Relaxed structures: In0.1875Ga0.8125Sb/In0.125Al0.875Sb on InAs0.875Sb0.125(001)

Each layer is strained to the substrate's lattice, and an alloy is one quasirandom cell.

Bulk In0.125Al0.875Sb, strained in its (001) plane (In0.125Al0.875Sb), relaxed in r2SCAN+rVV10:
{"group": "C2", "cell": {"a": 12.282, "b": 12.282, "c": 12.547, "beta": 90.0}, "sites": [["Al", "4c", 0.1235, 0.3748, 0.8734], ["Al", "4c", 0.1235, 0.3753, 0.3766], ["Al", "4c", 0.1246, 0.6233, 0.6232], ["Al", "4c", 0.1246, 0.1267, 0.1266], ["Al", "4c", 0.1252, 0.1266, 0.6235], ["Al", "4c", 0.1254, 0.6233, 0.1267], ["Al", "4c", 0.1266, 0.8747, 0.3766], ["In", "4c", 0.1268, 0.8754, 0.8734], ["Sb", "2a", 0, 0.2501, 0], ["Sb", "2a", 0, 0.7404, 0], ["Sb", "2b", 0, 0.2512, 0.5], ["Sb", "2b", 0, 0.75, 0.5], ["Sb", "4c", 0.0007, 0.4993, 0.2515], ["Sb", "4c", 0.0047, 0.0048, 0.2559], ["Sb", "4c", 0.2448, 0.2456, 0.2575], ["Sb", "4c", 0.2453, 0.5049, 0.9939], ["Sb", "4c", 0.2495, 0.4994, 0.4985], ["Sb", "4c", 0.2499, 0.25, 0.75]]}

A superlattice of the two layers (20 Al, 20 Ga, 8 In and 48 Sb atoms), relaxed in r2SCAN:
96
Lattice="8.6847 0 0 0 8.6847 0 0 0 37.5222" pbc="T T T"
Ga 0.015 4.361 0.814
Ga 4.328 4.359 0.807
In 0.013 8.658 0.803
Ga 4.326 8.662 0.764
Sb 6.495 4.345 2.321
Sb 2.191 4.366 2.355
Sb 2.282 8.664 2.414
Sb 6.401 8.682 2.38
Ga 2.228 2.187 3.878
Ga 6.455 2.186 3.873
Ga 2.227 6.5 3.921
Ga 6.453 6.499 3.877
Sb 8.682 2.169 5.293
Sb 8.672 6.517 5.309
Sb 4.343 2.183 5.494
Sb 4.351 6.503 5.51
Ga 4.345 0.004 7.042
In 8.681 0.005 7.029
Ga 4.345 4.339 7.033
In 8.681 4.338 7.026
Sb 2.271 4.342 8.644
Sb 6.412 4.341 8.648
Sb 2.255 0.001 8.664
Sb 6.427 0.003 8.668
Ga 2.223 2.184 10.174
Ga 6.461 2.184 10.174
Ga 2.223 6.502 10.174
Ga 6.461 6.502 10.174
Sb 8.682 2.254 11.616
Sb 8.683 6.433 11.621
Sb 4.344 2.162 11.762
Sb 4.343 6.525 11.767
Ga 8.681 4.34 13.237
Ga 4.345 0.005 13.306
In 8.679 0.004 13.255
Ga 4.345 4.34 13.258
Sb 2.179 4.335 14.766
Sb 6.505 4.34 14.782
Sb 2.246 0.011 14.889
Sb 6.437 0.004 14.906
Ga 2.2 6.479 16.322
Ga 2.201 2.21 16.36
Ga 6.483 2.209 16.372
Ga 6.481 6.478 16.359
Sb 0.004 2.257 17.841
Sb 0.018 6.43 17.804
Sb 4.337 2.198 17.945
Sb 4.319 6.487 17.91
In 0.025 8.671 19.449
Al 4.318 8.669 19.449
Al 0.023 4.361 19.453
Al 4.322 4.358 19.499
Sb 6.527 4.432 20.975
Sb 6.429 8.596 21.034
Sb 2.255 0.001 21.123
Sb 2.161 4.346 21.064
Al 2.181 2.186 22.639
In 6.507 2.186 22.627
Al 2.18 6.503 22.641
Al 6.505 6.5 22.637
Sb -0.001 6.515 24.185
Sb 4.344 6.502 24.199
Sb 0.081 2.17 24.257
Sb 4.263 2.179 24.271
Al 0.012 4.358 25.767
Al 4.334 4.357 25.767
Al 0.011 8.669 25.767
Al 4.333 8.668 25.767
Sb 6.515 0 27.309
Sb 6.505 4.342 27.298
Sb 2.182 4.352 27.314
Sb 2.171 8.676 27.325
Al 2.186 2.178 28.858
Al 6.5 2.178 28.858
Al 2.185 6.508 28.856
Al 6.499 6.507 28.855
Sb 0.002 2.247 30.373
Sb 4.342 2.157 30.437
Sb 0.009 6.435 30.354
Sb 4.332 6.526 30.418
Al 0.02 4.353 31.986
Al 4.329 4.352 31.952
In 0.021 8.673 32.009
Al 4.325 8.672 32.006
Sb 2.194 4.342 33.548
Sb 6.5 4.423 33.471
Sb 6.43 8.599 33.602
Sb 2.258 0.002 33.679
Al 2.203 2.213 35.164
In 6.487 2.211 35.166
Al 2.198 6.473 35.16
Al 6.485 6.466 35.162
Sb 0.088 2.262 36.747
Sb 0 6.415 36.662
Sb 4.339 6.486 36.749
Sb 4.26 2.189 36.831
